Relaxed structures: I41md NbP(001) on Pm-3m PbTiO3(110)

6 cells of NbP(001) on 3 of PbTiO3(110), with [010] along [1-11]; the film is strained by +2.1% and −3.8% in the plane and +0.9% along its normal. The learned potential PET-MAD placed the film on the substrate, for up to three pairs of terminations. DFT then relaxed up to 6 Å on each side of the interface, with the rest of the substrate held and the rest of the film rigid, and the same atoms of each slab alone.

The interface (30 Nb, 63 O, 30 P, 21 Pb and 21 Ti atoms), relaxed in r2SCAN+rVV10:
165
Lattice="3.9296 5.5573 0 -7.8592 5.5573 0 0 0 48" pbc="T T F"
O -1.952 3.833 7.349
O 1.977 3.833 7.349
O -1.952 9.391 7.349
Pb -3.912 4.952 7.807
Pb 0.018 4.952 7.807
Pb -3.912 10.509 7.807
O -3.921 2.857 8.804
O 0.009 2.857 8.804
O -3.921 8.415 8.804
Ti -1.95 2.837 8.983
Ti 1.98 2.837 8.983
Ti -1.95 8.394 8.983
O -5.886 6.783 9.959
O -1.956 6.783 9.959
O 1.974 6.783 9.959
O -1.967 4.083 10.255
O 1.962 4.083 10.255
O -1.967 9.64 10.255
Ti -5.807 5.706 11.459
Ti -1.877 5.706 11.459
Ti 2.053 5.706 11.459
O -3.938 5.512 11.598
O -0.008 5.512 11.598
O -3.938 11.069 11.598
Pb -3.885 3.034 11.675
Pb 0.045 3.034 11.675
Pb -3.885 8.591 11.675
O -1.965 1.389 12.917
O -5.894 4.168 12.917
O -1.965 4.168 12.917
O 1.965 4.168 12.917
O -5.894 6.947 12.917
O -1.965 6.947 12.917
Pb 0 0 14.307
O -3.93 2.779 14.307
Ti -1.965 2.779 14.307
O 0 2.779 14.307
Ti 1.965 2.779 14.307
Pb -3.93 5.557 14.307
Pb 0 5.557 14.307
O -3.93 8.336 14.307
Ti -1.965 8.336 14.307
O -1.965 1.389 15.696
O -5.894 4.168 15.696
O -1.965 4.168 15.696
O 1.965 4.168 15.696
O -5.894 6.947 15.696
O -1.965 6.947 15.696
O 0 0 17.085
Pb -3.93 2.779 17.085
Pb 0 2.779 17.085
Ti -5.894 5.557 17.085
O -3.93 5.557 17.085
Ti -1.965 5.557 17.085
O 0 5.557 17.085
Ti 1.965 5.557 17.085
Pb -3.93 8.336 17.085
O -1.965 1.389 18.475
O -5.894 4.168 18.475
O -1.965 4.168 18.475
O 1.965 4.168 18.475
O -5.894 6.947 18.475
O -1.965 6.947 18.475
Pb 0 0 19.864
O -3.93 2.779 19.864
Ti -1.965 2.779 19.864
O 0 2.779 19.864
Ti 1.965 2.779 19.864
Pb -3.93 5.557 19.864
Pb 0 5.557 19.864
O -3.93 8.336 19.864
Ti -1.965 8.336 19.864
O -2.074 6.894 21.241
O 2.033 6.895 21.21
O -1.968 4.119 21.307
O 1.952 4.063 21.271
O -5.891 6.843 21.308
O -1.995 9.62 21.387
Pb -0.026 2.941 22.431
Pb -3.846 2.904 22.516
O 0.018 5.635 22.494
Pb -3.873 8.501 22.581
O -3.949 10.945 22.611
Ti -5.909 5.595 22.664
Ti -1.83 5.673 22.708
Ti 2.01 5.699 22.75
O -4.02 5.392 22.822
O -1.766 1.467 23.972
O 1.711 4.147 24.09
O -1.588 4.208 24.05
O -2.018 6.922 24.066
O -6.082 6.904 24.214
O -2.26 9.577 24.341
O -3.765 2.985 24.894
Ti 1.454 2.807 25.282
Ti -1.917 3.055 25.382
Pb -4.006 5.631 25.445
Ti -1.598 8.243 25.427
Pb -3.99 10.834 25.8
O -0.184 2.503 26.194
Pb 0.74 6.092 26.362
O -2.656 7.21 26.738
O -5.26 8.633 26.684
O -2.352 4.345 26.751
O -5.021 3.882 26.893
Nb -3.453 3.171 28.232
Nb -1.559 5.901 28.19
Nb -4.056 7.797 28.236
Nb -0.826 1.315 28.302
Nb 1.23 4.007 28.329
Nb -6.05 4.926 28.333
P -1.112 3.61 29.237
P 0.781 6.372 29.208
P -6.354 7.239 29.22
P -3.806 5.509 29.273
P -1.807 8.193 29.324
P -4.393 10.109 29.272
Nb -2.136 2.201 31.107
Nb -4.746 4.067 31.134
Nb -0.16 4.999 31.126
Nb -7.37 5.92 31.14
Nb -5.403 8.695 31.132
Nb -2.79 6.829 31.15
P 0.159 2.68 32.101
P -2.447 4.513 32.102
P 2.123 5.454 32.102
P -5.085 6.384 32.107
P -0.485 7.303 32.108
P -3.114 9.16 32.109
Nb -1.149 3.599 34.039
Nb -3.769 5.451 34.039
Nb 0.816 6.377 34.039
Nb -6.388 7.303 34.039
Nb -1.804 8.23 34.039
Nb -4.424 10.082 34.039
P -0.82 1.283 34.993
P -3.44 3.135 34.993
P 1.144 4.062 34.993
P -6.06 4.988 34.993
P -1.475 5.914 34.993
P -4.095 7.766 34.993
Nb 0.165 2.672 36.87
Nb -2.454 4.525 36.87
Nb 2.13 5.451 36.87
Nb -5.074 6.377 36.87
Nb -0.49 7.303 36.87
Nb -3.109 9.156 36.87
P -2.128 2.209 37.861
P -4.747 4.062 37.861
P -0.163 4.988 37.861
P -7.367 5.914 37.861
P -2.783 6.84 37.861
P -5.402 8.693 37.861
Nb -0.816 1.28 39.816
Nb -3.436 3.133 39.816
Nb 1.149 4.059 39.816
Nb -6.055 4.985 39.816
Nb -1.471 5.911 39.816
Nb -4.091 7.764 39.816
P -1.146 3.596 40.716
P -3.765 5.449 40.716
P 0.819 6.375 40.716
P -6.385 7.301 40.716
P -1.801 8.227 40.716
P -4.42 10.08 40.716

The strained slab of I41md NbP(001) alone (30 Nb and 30 P atoms), relaxed in r2SCAN+rVV10:
60
Lattice="3.9296 5.5573 0 -7.8592 5.5573 0 0 0 25.6" pbc="T T F"
Nb -0.819 1.31 6.623
Nb -3.441 3.164 6.621
Nb 1.145 4.088 6.623
Nb -6.059 5.014 6.621
Nb -1.476 5.942 6.622
Nb -4.094 7.793 6.62
P -1.148 3.626 7.449
P 0.817 6.404 7.449
P -6.386 7.33 7.45
P -4.421 10.108 7.45
P -3.768 5.478 7.451
P -1.802 8.257 7.451
Nb -2.13 2.236 9.35
Nb -0.165 5.015 9.35
Nb -4.75 4.089 9.351
Nb -7.369 5.941 9.35
Nb -2.785 6.867 9.351
Nb -5.404 8.72 9.35
P 0.162 2.699 10.32
P -2.457 4.552 10.32
P 2.127 5.478 10.32
P -5.077 6.404 10.32
P -0.492 7.33 10.32
P -3.112 9.183 10.32
Nb -1.148 3.626 12.246
Nb -3.767 5.478 12.246
Nb 0.817 6.404 12.246
Nb -6.387 7.331 12.246
Nb -1.802 8.257 12.246
Nb -4.422 10.109 12.246
P -0.819 1.31 13.2
P -3.439 3.163 13.2
P 1.146 4.089 13.2
P -6.059 5.015 13.2
P -1.474 5.941 13.2
P -4.094 7.794 13.2
Nb 0.167 2.699 15.076
Nb -2.453 4.552 15.076
Nb 2.132 5.478 15.076
Nb -5.073 6.404 15.076
Nb -0.488 7.33 15.076
Nb -3.108 9.183 15.076
P -2.126 2.236 16.068
P -4.746 4.089 16.068
P -0.161 5.015 16.068
P -7.366 5.941 16.068
P -2.781 6.868 16.068
P -5.401 8.72 16.068
Nb -0.815 1.308 18.023
Nb -3.434 3.16 18.023
Nb 1.15 4.086 18.023
Nb -6.054 5.012 18.023
Nb -1.47 5.939 18.023
Nb -4.089 7.791 18.023
P -1.144 3.623 18.923
P -3.764 5.476 18.923
P 0.82 6.402 18.923
P -6.384 7.328 18.923
P -1.799 8.255 18.923
P -4.419 10.107 18.923
